Relaxed structures from a DFT study of Cl substituting for Al at the Σ3 (112)[1-10] symmetric tilt grain boundary in L12 Al3Sc

They can include metastable forms and reference structures, such as a clean host or a free molecule. Learned potentials proposed many of the starting structures, and made any amorphous part.

A periodic cell (Al179ClSc60), relaxed in r2SCAN with the first 40 atoms held:
240
Lattice="11.5587 7.0782 0 -11.5587 7.0782 0 0 0 25.6101" pbc="T T T"
Sc 0 2.244 0.125
Sc 0 9.322 0.125
Al -7.167 4.613 0.354
Al -4.392 4.613 0.354
Al 4.392 4.613 0.354
Al 7.167 4.613 0.354
Al -1.486 4.699 0.416
Al 1.485 4.699 0.416
Al -1.486 11.777 0.416
Al 1.485 11.777 0.416
Sc -2.957 2.21 0.86
Sc 2.957 2.21 0.86
Al -5.78 9.195 0.866
Al 5.779 9.195 0.866
Sc -2.957 9.288 0.86
Sc 2.957 9.288 0.86
Al -10.169 7.025 1.826
Al -1.39 7.025 1.826
Al 1.39 7.025 1.826
Al 10.169 7.025 1.826
Al -7.186 6.944 1.862
Al -4.374 6.944 1.862
Al 4.373 6.943 1.862
Al 7.185 6.943 1.862
Al -5.78 4.835 23.697
Sc -2.883 4.805 23.654
Sc 2.883 4.805 23.654
Al 5.779 4.835 23.697
Sc -2.883 11.883 23.654
Sc 2.883 11.883 23.654
Al 0 4.733 23.753
Al 0 11.811 23.753
Al -9.997 7.127 24.718
Al -1.562 7.127 24.718
Al 1.562 7.127 24.718
Al 9.997 7.127 24.718
Al -7.208 7.172 24.718
Al -4.351 7.172 24.718
Al 4.351 7.172 24.718
Al 7.208 7.172 24.718
Al -2.895 4.573 2.745
Al 2.906 4.57 2.744
Al -2.896 11.65 2.741
Al 2.907 11.648 2.742
Sc -5.773 4.562 2.777
Sc 0.006 4.615 2.779
Sc 5.784 4.561 2.776
Sc 0.005 11.693 2.778
Al -1.416 2.219 3.405
Al 1.431 2.221 3.411
Al -1.418 9.296 3.407
Al 1.429 9.297 3.405
Al -7.215 9.278 3.472
Al -4.332 9.279 3.474
Al 4.344 9.276 3.466
Al 7.23 9.279 3.469
Al 0.008 6.981 4.349
Al 0.008 14.062 4.346
Sc -8.665 6.964 4.356
Al -5.77 6.963 4.354
Sc -2.876 6.969 4.364
Sc 2.89 6.963 4.356
Al 5.786 6.958 4.352
Sc 8.681 6.964 4.354
Al -7.208 4.611 5.224
Al -4.321 4.612 5.228
Al -1.436 4.622 5.223
Al 1.454 4.619 5.22
Al 4.345 4.605 5.228
Al 7.235 4.606 5.222
Al -1.433 11.697 5.215
Al 1.46 11.693 5.212
Al -2.871 2.251 5.982
Sc 0.01 2.257 5.973
Al 2.896 2.253 5.983
Sc -5.762 9.313 6.011
Al -2.868 9.325 6
Sc 0.01 9.331 5.967
Al 2.897 9.33 5.976
Sc 5.793 9.311 5.991
Al 4.343 6.944 6.859
Al 7.242 6.949 6.856
Al -10.105 6.965 6.859
Al -7.21 6.955 6.859
Al -4.308 6.96 6.873
Al -1.428 6.971 6.876
Al 1.452 6.964 6.869
Al 10.132 6.967 6.858
Sc -2.882 11.684 7.733
Al 0.019 11.688 7.734
Sc 2.923 11.688 7.74
Al -5.759 4.588 7.755
Sc -2.883 4.608 7.764
Al 0.01 4.618 7.751
Sc 2.906 4.601 7.758
Al 5.795 4.583 7.755
Al -1.427 2.233 8.467
Al 1.442 2.243 8.47
Al -7.214 9.296 8.476
Al -4.297 9.313 8.527
Al -1.431 9.325 8.495
Al 1.462 9.322 8.455
Al 4.355 9.287 8.45
Al 7.248 9.285 8.465
Sc -5.755 6.949 9.343
Sc 5.801 6.932 9.346
Al 2.925 6.94 9.374
Al 8.676 6.935 9.368
Al -8.634 6.957 9.366
Al -2.888 6.976 9.396
Sc 0.014 6.989 9.414
Sc 0.02 14.062 9.394
Al -1.419 11.747 10.248
Al 1.55 11.778 10.325
Al -1.477 4.667 10.354
Al 1.504 4.692 10.362
Al 4.374 4.649 10.489
Al 7.25 4.63 10.473
Al -7.161 4.66 10.459
Al -4.319 4.675 10.521
Sc -2.872 2.248 10.842
Sc 2.871 2.269 10.839
Sc 2.937 9.343 10.816
Al 0.003 2.342 10.944
Al -5.786 9.317 10.886
Al 5.806 9.32 10.883
Al 0.115 9.435 10.872
Sc -2.796 9.364 10.996
Al -1.547 6.9 11.869
Al -9.983 7.022 11.901
Al -7.198 6.984 11.913
Al -4.322 7.018 11.935
Al 1.581 7.029 11.91
Al 4.37 6.979 11.922
Al 7.216 6.965 11.93
Al 9.999 6.982 11.904
Sc 0.027 11.883 12.822
Sc 0.01 4.812 12.924
Al -1.48 2.344 13.218
Al 1.481 2.365 13.221
Al 1.686 9.437 13.211
Al -7.217 9.544 13.159
Al 7.18 9.532 13.155
Al -4.577 9.581 13.179
Al 4.429 9.554 13.152
Cl -1.459 9.897 13.27
Sc -2.958 4.859 13.662
Sc 2.932 4.88 13.678
Al -5.772 4.97 13.666
Al 5.744 4.992 13.707
Sc -2.991 11.923 13.72
Sc 2.962 11.937 13.678
Al -10.181 7.109 14.613
Al 1.358 7.144 14.614
Al 10.163 7.088 14.624
Al -1.395 7.023 14.665
Al -7.194 7.213 14.665
Al -4.363 7.24 14.659
Al 4.355 7.234 14.674
Al 7.175 7.216 14.673
Sc -0.046 9.529 15.501
Sc -0.007 2.437 15.586
Al -2.9 2.507 15.552
Al 2.878 2.512 15.559
Sc -5.825 9.6 15.611
Al -2.995 9.61 15.641
Al 2.904 9.6 15.582
Sc 5.79 9.602 15.59
Al -1.436 4.829 16.234
Al 1.395 4.865 16.212
Al 1.39 11.91 16.216
Al -7.228 4.873 16.284
Al -4.344 4.885 16.279
Al 4.304 4.887 16.291
Al 7.178 4.891 16.304
Al -1.47 11.918 16.284
Sc -2.886 7.201 17.147
Al -0.015 0.078 17.159
Sc -8.692 7.18 17.154
Al -5.792 7.194 17.167
Al -0.011 7.186 17.163
Sc 2.861 7.196 17.164
Al 5.763 7.205 17.171
Sc 8.662 7.196 17.166
Al 1.428 2.449 18.035
Al -1.448 2.451 18.035
Al -7.248 9.546 18.049
Al -1.44 9.531 18.035
Al 1.425 9.543 18.009
Al 4.326 9.549 18.037
Al 7.22 9.55 18.038
Al -4.359 9.549 18.061
Sc -5.787 4.844 18.809
Al -2.887 4.828 18.791
Sc -0.005 4.821 18.79
Al 2.865 4.828 18.797
Sc 5.758 4.85 18.819
Al -2.896 11.899 18.797
Sc -0.007 11.897 18.797
Al 2.872 11.9 18.791
Al -10.128 7.189 19.677
Al -7.242 7.202 19.666
Al -4.332 7.208 19.664
Al -1.448 7.195 19.674
Al 1.425 7.197 19.673
Al 4.312 7.21 19.669
Al 7.222 7.207 19.67
Al 10.111 7.192 19.678
Sc -2.9 2.472 20.571
Al -0.007 2.462 20.558
Sc 2.883 2.471 20.576
Sc -2.903 9.549 20.587
Al -0.009 9.538 20.552
Al -5.792 9.569 20.571
Sc 2.884 9.551 20.57
Al 5.772 9.571 20.563
Al -1.437 4.836 21.285
Al 1.425 4.839 21.286
Al -7.234 4.86 21.278
Al -4.333 4.862 21.278
Al 4.319 4.864 21.282
Al 7.22 4.862 21.283
Al -1.439 11.915 21.288
Al 1.427 11.914 21.287
Sc -5.783 7.209 22.142
Sc 5.774 7.21 22.143
Sc -0.004 0.099 22.213
Al -8.66 7.203 22.191
Al -2.907 7.203 22.193
Sc -0.005 7.179 22.211
Al 2.898 7.206 22.194
Al 8.651 7.206 22.193
Al -1.498 2.384 23.181
Al 1.491 2.383 23.182
Al -1.498 9.461 23.185
Al 1.493 9.462 23.183
Al -7.205 9.494 23.294
Al -4.365 9.496 23.3
Al 4.356 9.496 23.29
Al 7.195 9.497 23.29

A periodic cell (Al179ClSc60), relaxed in r2SCAN with the first 40 atoms held:
240
Lattice="11.5587 7.0782 0 -11.5587 7.0782 0 0 0 25.6101" pbc="T T T"
Sc 0 2.244 0.125
Sc 0 9.322 0.125
Al -7.167 4.613 0.354
Al -4.392 4.613 0.354
Al 4.392 4.613 0.354
Al 7.167 4.613 0.354
Al -1.486 4.699 0.416
Al 1.485 4.699 0.416
Al -1.486 11.777 0.416
Al 1.485 11.777 0.416
Sc -2.957 2.21 0.86
Sc 2.957 2.21 0.86
Al -5.78 9.195 0.866
Al 5.779 9.195 0.866
Sc -2.957 9.288 0.86
Sc 2.957 9.288 0.86
Al -10.169 7.025 1.826
Al -1.39 7.025 1.826
Al 1.39 7.025 1.826
Al 10.169 7.025 1.826
Al -7.186 6.944 1.862
Al -4.374 6.944 1.862
Al 4.373 6.943 1.862
Al 7.185 6.943 1.862
Al -5.78 4.835 23.697
Sc -2.883 4.805 23.654
Sc 2.883 4.805 23.654
Al 5.779 4.835 23.697
Sc -2.883 11.883 23.654
Sc 2.883 11.883 23.654
Al 0 4.733 23.753
Al 0 11.811 23.753
Al -9.997 7.127 24.718
Al -1.562 7.127 24.718
Al 1.562 7.127 24.718
Al 9.997 7.127 24.718
Al -7.208 7.172 24.718
Al -4.351 7.172 24.718
Al 4.351 7.172 24.718
Al 7.208 7.172 24.718
Al -2.899 4.575 2.741
Al 2.902 4.574 2.74
Al -2.899 11.653 2.741
Al 2.902 11.653 2.741
Sc -5.779 4.564 2.774
Sc 0.001 4.618 2.777
Sc 5.78 4.564 2.776
Sc 0.002 11.697 2.777
Al -1.422 2.223 3.403
Al 1.423 2.224 3.404
Al -1.421 9.3 3.402
Al 1.424 9.303 3.405
Al -7.222 9.28 3.466
Al -4.335 9.281 3.467
Al 4.337 9.281 3.465
Al 7.224 9.282 3.466
Al 0.001 6.986 4.346
Al 5.78 6.968 4.349
Al 0.002 14.065 4.345
Sc -8.674 6.969 4.353
Al -5.779 6.965 4.351
Sc -2.883 6.971 4.354
Sc 2.884 6.97 4.351
Sc 8.677 6.971 4.351
Al -7.224 4.618 5.222
Al -4.331 4.618 5.22
Al -1.442 4.626 5.216
Al 1.445 4.626 5.213
Al 4.335 4.616 5.219
Al 7.228 4.617 5.218
Al -1.441 11.705 5.215
Al 1.446 11.703 5.216
Al -2.879 2.258 5.977
Sc 0.001 2.262 5.969
Al 2.884 2.257 5.981
Sc -5.777 9.321 5.991
Al -2.881 9.336 5.979
Sc 0.001 9.339 5.969
Al 2.882 9.338 5.978
Sc 5.78 9.324 5.989
Al 4.331 6.965 6.846
Al 7.231 6.964 6.845
Al -10.117 6.972 6.862
Al -7.228 6.96 6.854
Al -4.329 6.96 6.855
Al -1.438 6.972 6.862
Al 1.438 6.974 6.858
Al 10.124 6.974 6.857
Al -5.777 4.602 7.738
Sc -2.887 4.614 7.748
Al 0.002 4.622 7.74
Sc 2.889 4.619 7.733
Al 5.781 4.604 7.738
Sc -2.886 11.698 7.733
Al 0.001 11.7 7.74
Sc 2.89 11.692 7.748
Al -1.424 2.25 8.469
Al 1.437 2.25 8.469
Al -7.225 9.313 8.465
Al -4.331 9.313 8.466
Al -1.433 9.329 8.469
Al 1.426 9.33 8.471
Al 4.328 9.307 8.46
Al 7.232 9.307 8.461
Sc -5.778 6.96 9.338
Sc 5.78 6.962 9.33
Al -8.655 6.96 9.371
Al -2.9 6.96 9.372
Sc -0.006 6.985 9.399
Al 2.897 6.968 9.36
Al 8.664 6.969 9.359
Sc 0.008 14.065 9.398
Al 1.493 4.696 10.339
Al -1.488 11.774 10.337
Al -7.202 4.637 10.404
Al -4.353 4.637 10.408
Al -1.485 4.697 10.366
Al 4.342 4.68 10.361
Al 7.221 4.682 10.364
Al 1.489 11.776 10.366
Sc -2.871 2.28 10.839
Sc 2.892 2.281 10.841
Sc -2.889 9.36 10.84
Sc 2.874 9.36 10.841
Al 0.01 2.351 10.942
Al 5.78 9.325 10.883
Al -5.779 9.381 10.918
Al -0.009 9.43 10.941
Al -7.205 6.876 11.893
Al -4.352 6.877 11.892
Al -9.996 7.026 11.916
Al -1.561 7.025 11.915
Al 1.563 7.033 11.902
Al 4.329 7.046 11.892
Al 7.232 7.045 11.891
Al 9.999 7.033 11.902
Sc 0.043 4.829 12.928
Sc -0.039 11.908 12.929
Al -1.473 2.371 13.217
Al 1.491 2.386 13.221
Al -7.241 9.24 13.156
Al -4.315 9.244 13.155
Al 1.476 9.448 13.219
Al -1.486 9.465 13.22
Al 4.386 9.579 13.153
Al 7.176 9.579 13.151
Cl 5.782 4.465 13.628
Sc 3.154 4.827 13.631
Sc -3.147 11.909 13.632
Al -5.777 4.929 13.707
Sc -2.93 4.857 13.68
Sc 2.932 11.935 13.68
Al -10.19 7.126 14.627
Al -1.365 7.128 14.627
Al 1.414 7.109 14.62
Al 10.151 7.112 14.619
Al 4.354 7.266 14.647
Al 7.209 7.266 14.647
Al -7.168 7.124 14.719
Al -4.388 7.125 14.719
Al -2.895 2.49 15.544
Al 2.897 9.567 15.547
Sc 0.008 2.458 15.586
Al 2.913 2.512 15.559
Sc -0.005 9.535 15.588
Sc -5.778 9.601 15.559
Al -2.911 9.59 15.559
Sc 5.781 9.589 15.591
Al -1.403 4.853 16.218
Al 1.432 4.856 16.209
Al -1.428 11.935 16.206
Al 1.404 11.932 16.218
Al -7.232 4.848 16.301
Al -4.324 4.85 16.3
Al 4.277 4.851 16.417
Al 7.283 4.852 16.418
Al 5.781 7.18 17.147
Al -0.004 0.089 17.153
Sc -8.679 7.181 17.171
Al -5.777 7.192 17.177
Sc -2.878 7.182 17.17
Al 0.004 7.168 17.157
Sc 2.884 7.192 17.172
Sc 8.675 7.193 17.17
Al -1.444 2.455 18.029
Al 1.452 2.461 18.032
Al -1.45 9.538 18.032
Al 1.443 9.53 18.032
Al 4.336 9.54 18.042
Al 7.223 9.54 18.043
Al -7.22 9.534 18.051
Al -4.338 9.534 18.053
Sc -5.78 4.84 18.816
Al -2.881 4.821 18.803
Sc -0.005 4.816 18.788
Al 2.874 4.82 18.813
Sc 5.78 4.839 18.846
Al -2.872 11.897 18.812
Sc 0.006 11.895 18.787
Al 2.881 11.901 18.803
Al -10.119 7.188 19.681
Al -7.233 7.2 19.676
Al -4.325 7.2 19.675
Al -1.439 7.188 19.68
Al 1.44 7.187 19.678
Al 4.328 7.209 19.676
Al 7.231 7.21 19.675
Al 10.12 7.188 19.677
Sc -2.893 2.469 20.574
Al -0.001 2.459 20.559
Sc 2.89 2.466 20.58
Sc -2.891 9.544 20.581
Al 0.002 9.538 20.56
Sc 2.893 9.547 20.576
Al -5.78 9.564 20.571
Al 5.779 9.566 20.566
Al -1.434 4.834 21.288
Al 1.424 4.829 21.294
Al -7.228 4.857 21.285
Al -4.33 4.857 21.283
Al 4.327 4.856 21.287
Al 7.232 4.857 21.286
Al -1.424 11.907 21.293
Al 1.434 11.913 21.288
Sc -5.778 7.207 22.147
Sc 5.78 7.207 22.145
Sc 0 0.098 22.214
Al -8.656 7.202 22.196
Al -2.902 7.202 22.195
Sc 0 7.175 22.216
Al 2.904 7.205 22.195
Al 8.655 7.205 22.194
Al -1.495 2.384 23.181
Al 1.493 2.383 23.186
Al -1.495 9.461 23.186
Al 1.495 9.461 23.184
Al -7.201 9.494 23.298
Al -4.359 9.496 23.298
Al 4.359 9.495 23.298
Al 7.199 9.496 23.296

A periodic cell (Al179ClSc60), relaxed in r2SCAN with the first 40 atoms held:
240
Lattice="11.5587 7.0782 0 -11.5587 7.0782 0 0 0 25.6101" pbc="T T T"
Sc 0 2.244 0.125
Sc 0 9.322 0.125
Al -7.167 4.613 0.354
Al -4.392 4.613 0.354
Al 4.392 4.613 0.354
Al 7.167 4.613 0.354
Al -1.486 4.699 0.416
Al 1.485 4.699 0.416
Al -1.486 11.777 0.416
Al 1.485 11.777 0.416
Sc -2.957 2.21 0.86
Sc 2.957 2.21 0.86
Al -5.78 9.195 0.866
Al 5.779 9.195 0.866
Sc -2.957 9.288 0.86
Sc 2.957 9.288 0.86
Al -10.169 7.025 1.826
Al -1.39 7.025 1.826
Al 1.39 7.025 1.826
Al 10.169 7.025 1.826
Al -7.186 6.944 1.862
Al -4.374 6.944 1.862
Al 4.373 6.943 1.862
Al 7.185 6.943 1.862
Al -5.78 4.835 23.697
Sc -2.883 4.805 23.654
Sc 2.883 4.805 23.654
Al 5.779 4.835 23.697
Sc -2.883 11.883 23.654
Sc 2.883 11.883 23.654
Al 0 4.733 23.753
Al 0 11.811 23.753
Al -9.997 7.127 24.718
Al -1.562 7.127 24.718
Al 1.562 7.127 24.718
Al 9.997 7.127 24.718
Al -7.208 7.172 24.718
Al -4.351 7.172 24.718
Al 4.351 7.172 24.718
Al 7.208 7.172 24.718
Al -2.902 4.576 2.743
Al 2.899 4.573 2.741
Al -2.901 11.65 2.74
Al 2.899 11.652 2.743
Sc -5.781 4.565 2.778
Sc -0.002 4.62 2.777
Sc 5.778 4.563 2.776
Sc 0 11.695 2.777
Al -1.425 2.222 3.402
Al 1.42 2.222 3.402
Al -1.422 9.298 3.407
Al 1.421 9.302 3.411
Al -7.224 9.278 3.466
Al -4.338 9.28 3.468
Al 4.332 9.281 3.467
Al 7.22 9.283 3.466
Al -0.004 6.989 4.349
Al 5.776 6.967 4.346
Sc 8.675 6.969 4.349
Al 0 14.062 4.347
Sc -8.676 6.967 4.356
Al -5.782 6.965 4.353
Sc -2.886 6.972 4.362
Sc 2.879 6.969 4.355
Al -7.23 4.616 5.224
Al -4.336 4.618 5.223
Al -1.447 4.628 5.218
Al 1.437 4.627 5.217
Al 4.327 4.612 5.218
Al 7.222 4.614 5.214
Al -1.443 11.701 5.213
Al 1.442 11.7 5.22
Al -2.886 2.257 5.976
Sc -0.006 2.26 5.967
Al 2.875 2.257 5.976
Sc -5.779 9.318 5.993
Al -2.884 9.332 5.99
Sc -0.009 9.34 5.984
Al 2.875 9.339 5.985
Sc 5.773 9.323 5.992
Al 4.318 6.963 6.845
Al 7.227 6.963 6.835
Al -10.124 6.968 6.866
Al -7.232 6.958 6.859
Al -4.33 6.966 6.864
Al -1.448 6.98 6.877
Al 1.426 6.976 6.867
Al 10.12 6.972 6.858
Al -5.781 4.607 7.74
Sc -2.889 4.617 7.742
Al -0.008 4.623 7.745
Sc 2.878 4.62 7.743
Al 5.775 4.599 7.73
Sc -2.887 11.693 7.712
Al -0.002 11.695 7.748
Sc 2.89 11.694 7.759
Al -7.266 9.298 8.436
Al -1.44 2.241 8.47
Al 1.414 2.246 8.461
Al -4.316 9.314 8.497
Al -1.454 9.337 8.52
Al 1.429 9.33 8.487
Al 4.325 9.313 8.466
Al 7.227 9.303 8.457
Al 8.646 6.944 9.349
Sc 5.762 6.973 9.302
Al -8.662 6.956 9.383
Sc -5.78 6.976 9.354
Al -2.912 6.974 9.398
Sc -0.02 6.984 9.412
Al 2.886 6.971 9.365
Sc -0.011 14.05 9.411
Al -4.369 4.586 10.331
Al 1.467 4.702 10.346
Al 7.172 4.665 10.259
Al -1.524 11.747 10.349
Al -1.523 4.694 10.375
Al 4.332 4.689 10.438
Al 1.492 11.767 10.371
Al -7.196 4.677 10.472
Sc -2.896 2.236 10.843
Sc 2.845 2.288 10.826
Al -5.885 9.419 10.814
Al -0.024 2.349 10.938
Al 5.783 9.317 10.898
Al 0.009 9.432 10.94
Sc 2.901 9.356 10.856
Sc -2.93 9.354 10.972
Al -4.399 6.718 11.893
Al 7.179 6.905 11.885
Al -10.006 7.027 11.916
Al -7.205 7.022 11.928
Al -1.6 7.013 11.944
Al 1.55 7.037 11.917
Al 4.332 6.988 11.905
Al 9.967 7.003 11.917
Sc -0.008 4.822 12.916
Sc -0.028 11.892 12.916
Cl -4.507 9.664 12.981
Al -1.497 2.35 13.222
Al 1.441 2.375 13.222
Al -7.354 9.494 13.16
Al 1.496 9.464 13.233
Al 4.406 9.545 13.172
Al 7.175 9.501 13.172
Al -1.298 9.394 13.265
Sc -2.945 4.844 13.69
Al -5.77 4.91 13.717
Sc 2.954 4.855 13.669
Al 5.69 5.157 13.698
Sc -3.044 11.824 13.651
Sc 2.966 11.95 13.674
Al -10.175 7.127 14.63
Al 1.411 7.125 14.64
Al 10.149 7.082 14.618
Al -4.334 7.119 14.702
Al -1.365 7.103 14.654
Al -7.131 7.207 14.657
Al 4.344 7.247 14.703
Al 7.205 7.214 14.676
Sc -5.708 9.601 15.462
Sc -0.015 2.445 15.593
Al -2.901 2.492 15.562
Al 2.9 2.511 15.568
Sc 0.059 9.518 15.639
Al -2.801 9.566 15.61
Al 2.915 9.589 15.572
Sc 5.785 9.585 15.606
Al -1.413 4.839 16.239
Al 1.431 4.844 16.23
Al -1.402 11.918 16.216
Al 1.44 11.937 16.228
Al -7.206 4.877 16.289
Al -4.328 4.857 16.298
Al 4.337 4.858 16.284
Al 7.241 4.856 16.268
Al 0.003 0.084 17.159
Sc -8.662 7.188 17.154
Al -5.766 7.208 17.161
Sc -2.871 7.18 17.17
Al 0.013 7.156 17.184
Sc 2.885 7.186 17.186
Al 5.781 7.184 17.167
Sc 8.678 7.178 17.17
Al -1.441 2.444 18.037
Al 1.453 2.45 18.028
Al -7.209 9.543 18.005
Al -4.337 9.533 18.024
Al -1.433 9.53 18.048
Al 1.461 9.529 18.062
Al 4.343 9.54 18.054
Al 7.225 9.534 18.052
Sc -5.774 4.84 18.816
Al -2.877 4.818 18.804
Sc 0.007 4.809 18.794
Al 2.89 4.811 18.794
Sc 5.788 4.832 18.797
Al -2.873 11.887 18.79
Sc 0.01 11.896 18.792
Al 2.891 11.905 18.8
Al -10.111 7.189 19.675
Al -7.222 7.208 19.659
Al -4.323 7.206 19.666
Al -1.434 7.187 19.685
Al 1.447 7.182 19.691
Al 4.335 7.199 19.674
Al 7.235 7.196 19.669
Al 10.123 7.184 19.68
Al -5.773 9.561 20.542
Sc -2.89 2.466 20.575
Al 0.006 2.455 20.561
Sc 2.899 2.466 20.569
Sc -2.89 9.545 20.579
Al 0.006 9.539 20.574
Sc 2.898 9.547 20.586
Al 5.782 9.564 20.566
Al -1.429 4.83 21.29
Al 1.435 4.829 21.288
Al -7.225 4.862 21.282
Al -4.327 4.858 21.281
Al 4.336 4.853 21.277
Al 7.231 4.854 21.276
Al -1.429 11.911 21.288
Al 1.437 11.916 21.288
Sc -5.777 7.21 22.14
Sc 5.782 7.206 22.145
Sc 0.003 0.097 22.215
Al -8.652 7.205 22.194
Al -2.902 7.203 22.195
Sc 0.002 7.174 22.218
Al 2.907 7.201 22.197
Al 8.658 7.201 22.192
Al -1.493 2.383 23.181
Al 1.496 2.384 23.18
Al -1.495 9.461 23.187
Al 1.495 9.46 23.187
Al -7.199 9.495 23.295
Al -4.361 9.496 23.289
Al 4.36 9.494 23.295
Al 7.2 9.495 23.292
